Relaxed crystal structures

YMo3O11 (P21), relaxed in r2SCAN+U:
{"group": "P2_1", "cell": {"a": 13.45, "b": 7.372, "c": 4.368, "beta": 90.2}, "sites": [["Y", "2a", 0.475, 0.25, 0.0021], ["Mo", "2a", 0.0008, 0.0409, 0.0982], ["Mo", "2a", 0.2668, 0.9793, 0.9022], ["Mo", "2a", 0.2663, 0.4863, 0.1007], ["O", "2a", 0.4625, 0.2903, 0.5025], ["O", "2a", 0.0003, 0.0305, 0.4856], ["O", "2a", 0.2636, 0.9877, 0.5143], ["O", "2a", 0.2632, 0.493, 0.4883], ["O", "2a", 0.9742, 0.2719, 0.0124], ["O", "2a", 0.1354, 0.0589, 0.0107], ["O", "2a", 0.1319, 0.4625, 0.0007], ["O", "2a", 0.2976, 0.2482, 0.0068], ["O", "2a", 0.2415, 0.7468, -0.0097], ["O", "2a", 0.4007, 0.965, -0.0115], ["O", "2a", 0.3989, 0.5458, 1.0183]]}

YMo19O59 (P1), relaxed in r2SCAN+U:
{"group": "P1", "cell": {"a": 12.299, "b": 11.52, "c": 7.792, "alpha": 89.37, "beta": 88.21, "gamma": 91.29}, "sites": [["Y", "1a", -0.0035, -0.0119, 0.2642], ["Mo", "1a", 0.2932, 0.9042, 0.2086], ["Mo", "1a", 0.5763, 0.8064, 0.2903], ["Mo", "1a", 0.8645, 0.7055, 0.1992], ["Mo", "1a", 0.2319, 0.5928, 0.2833], ["Mo", "1a", 0.5269, 0.4926, 0.2171], ["Mo", "1a", 0.8211, 0.3912, 0.2799], ["Mo", "1a", 0.1211, 0.2919, 0.2244], ["Mo", "1a", 0.4184, 0.1994, 0.2857], ["Mo", "1a", 0.706, 0.0941, 0.2145], ["Mo", "1a", 0.9752, 0.0117, 0.7685], ["Mo", "1a", 0.2817, 0.9019, 0.72], ["Mo", "1a", 0.5776, 0.8076, 0.7842], ["Mo", "1a", 0.874, 0.7024, 0.71], ["Mo", "1a", 0.1811, 0.6103, 0.7844], ["Mo", "1a", 0.4845, 0.5009, 0.7183], ["Mo", "1a", 0.7839, 0.4059, 0.783], ["Mo", "1a", 0.0859, 0.3062, 0.7227], ["Mo", "1a", 0.3831, 0.2058, 0.7881], ["Mo", "1a", 0.6791, 0.1035, 0.7145], ["O", "1a", 0.0363, 0.9659, 0.54], ["O", "1a", 0.1692, 0.9695, 0.1877], ["O", "1a", 0.4348, 0.8212, 0.2996], ["O", "1a", 0.7455, 0.7863, 0.2083], ["O", "1a", 0.3658, 0.5653, 0.2264], ["O", "1a", 0.6512, 0.4335, 0.2706], ["O", "1a", 0.955, 0.3652, 0.2248], ["O", "1a", 0.2524, 0.2433, 0.2709], ["O", "1a", 0.5548, 0.1728, 0.2245], ["O", "1a", 0.8204, 0.0242, 0.2882], ["O", "1a", 0.0407, 0.1728, 0.3032], ["O", "1a", 0.3726, 0.042, 0.2236], ["O", "1a", 0.6126, 0.9617, 0.2829], ["O", "1a", 0.9799, 0.7969, 0.2246], ["O", "1a", 0.2235, 0.7524, 0.2794], ["O", "1a", 0.5701, 0.6466, 0.2101], ["O", "1a", 0.8414, 0.5571, 0.2889], ["O", "1a", 0.1495, 0.4643, 0.2226], ["O", "1a", 0.4386, 0.3593, 0.2924], ["O", "1a", 0.7637, 0.2452, 0.2097], ["O", "1a", 0.2763, 0.9309, 0.5018], ["O", "1a", 0.6058, 0.7738, 0.4998], ["O", "1a", 0.875, 0.7292, 0.4923], ["O", "1a", 0.2184, 0.5727, 0.5042], ["O", "1a", 0.497, 0.53, 0.5], ["O", "1a", 0.8124, 0.368, 0.499], ["O", "1a", 0.0987, 0.3364, 0.5058], ["O", "1a", 0.412, 0.1725, 0.5037], ["O", "1a", 0.6803, 0.1352, 0.4979], ["O", "1a", 0.9778, 0.0327, 0.9902], ["O", "1a", 0.3239, 0.8657, -0.0001], ["O", "1a", 0.5761, 0.8346, 0.0021], ["O", "1a", 0.8855, 0.6704, -0.0155], ["O", "1a", 0.191, 0.6314, 0.0029], ["O", "1a", 0.5171, 0.4679, -0.0002], ["O", "1a", 0.7944, 0.4315, 0.0007], ["O", "1a", 0.1141, 0.2748, 0.0037], ["O", "1a", 0.3911, 0.23, 0.0062], ["O", "1a", 0.7094, 0.0685, -0.0027], ["O", "1a", 0.1546, 0.9312, 0.8032], ["O", "1a", 0.457, 0.8668, 0.717], ["O", "1a", 0.7407, 0.7359, 0.7674], ["O", "1a", 0.0557, 0.6657, 0.7324], ["O", "1a", 0.3515, 0.5328, 0.7741], ["O", "1a", 0.6604, 0.4661, 0.7316], ["O", "1a", 0.9509, 0.3369, 0.7727], ["O", "1a", 0.2598, 0.2657, 0.734], ["O", "1a", 0.5471, 0.1357, 0.7806], ["O", "1a", 0.853, 0.0706, 0.7088], ["O", "1a", 0.0705, 0.1442, 0.7124], ["O", "1a", 0.3443, 0.0529, 0.7884], ["O", "1a", 0.6686, 0.9448, 0.7126], ["O", "1a", 0.9372, 0.8552, 0.7691], ["O", "1a", 0.2728, 0.7413, 0.7134], ["O", "1a", 0.5401, 0.6542, 0.7906], ["O", "1a", 0.8688, 0.5429, 0.7024], ["O", "1a", 0.1448, 0.4545, 0.791], ["O", "1a", 0.4727, 0.3419, 0.714], ["O", "1a", 0.7422, 0.253, 0.7887]]}

Y2MoO6 (P2/c), relaxed in r2SCAN+U:
{"group": "P2/c", "cell": {"a": 7.598, "b": 5.328, "c": 11.375, "beta": 104.48}, "sites": [["Y", "2e", 0, 0.7338, 0.25], ["Y", "2f", 0.5, 0.6815, 0.25], ["Y", "4g", 0.195, 0.1944, 0.0782], ["Mo", "4g", 0.2831, 0.2494, 0.3896], ["O", "4g", 0.1437, 0.5075, 0.4296], ["O", "4g", 0.5109, 0.3584, 0.3915], ["O", "4g", 0.2904, 0.9936, 0.2714], ["O", "4g", 0.3657, 0.1468, 0.5483], ["O", "4g", 0.0638, 0.0253, 0.3974], ["O", "4g", 0.2201, 0.4708, 0.229]]}

Y2MoO6 (C2/c), relaxed in r2SCAN+U:
{"group": "C2/c", "cell": {"a": 16.37, "b": 11.029, "c": 5.352, "beta": 108.35}, "sites": [["Y", "4e", 0, 0.1075, 0.25], ["Y", "4e", 0, 0.6356, 0.25], ["Y", "8f", 0.1683, 0.116, 0.8792], ["Mo", "8f", 0.1543, 0.359, 0.4395], ["O", "8f", 0.0726, 0.2359, 0.583], ["O", "8f", 0.08, 0.4682, 0.4871], ["O", "8f", 0.0917, 0.0185, 0.0784], ["O", "8f", 0.1059, 0.2801, 0.1327], ["O", "8f", 0.2284, 0.2959, 0.7404], ["O", "8f", 0.2354, 0.4481, 0.3641]]}

Y2MoO6 (P321), relaxed in r2SCAN+U:
{"group": "P321", "cell": {"a": 8.909, "c": 5.166}, "sites": [["Y", "3e", 0.39, 0, 0], ["Y", "3f", 0.7303, 0, 0.5], ["Mo", "1a", 0, 0, 0], ["Mo", "2d", "1/3", "2/3", 0.4907], ["O", "6g", 0.1386, 0.9462, 0.7781], ["O", "6g", 0.3999, 0.5342, 0.7068], ["O", "6g", 0.233, 0.7674, 0.2732]]}

Lu2MoO6 (P321), relaxed in r2SCAN+U:
{"group": "P321", "cell": {"a": 8.893, "c": 5.031}, "sites": [["Lu", "3e", 0.3788, 0, 0], ["Lu", "3f", 0.7166, 0, 0.5], ["Mo", "1a", 0, 0, 0], ["Mo", "2d", "1/3", "2/3", 0.495], ["O", "6g", 0.1275, 0.9269, 0.7812], ["O", "6g", 0.4097, 0.5407, 0.7128], ["O", "6g", 0.2353, 0.7726, 0.2752]]}

Y2MoO6 (C2), relaxed in r2SCAN+U:
{"group": "C2", "cell": {"a": 15.019, "b": 9.014, "c": 5.186, "beta": 91.72}, "sites": [["Y", "2a", 0, 0.39, 0], ["Y", "4c", 0.2076, 0.824, 0.0016], ["Y", "2b", 0, 0.7331, 0.5], ["Y", "4c", 0.3733, 0.653, 0.4656], ["Mo", "2a", 0, 0.994, 0], ["Mo", "4c", 0.3282, 0.0125, 0.4871], ["O", "4c", 0.9827, 0.164, 0.7668], ["O", "4c", 0.0998, 0.9584, 0.7815], ["O", "4c", 0.9311, 0.8699, 0.7887], ["O", "4c", 0.2676, 0.1325, 0.7257], ["O", "4c", 0.4368, 0.0311, 0.693], ["O", "4c", 0.3035, 0.838, 0.6837], ["O", "4c", 0.3701, 0.8625, 0.2315], ["O", "4c", 0.221, 0.0163, 0.2879], ["O", "4c", 0.3765, 0.1603, 0.2757]]}
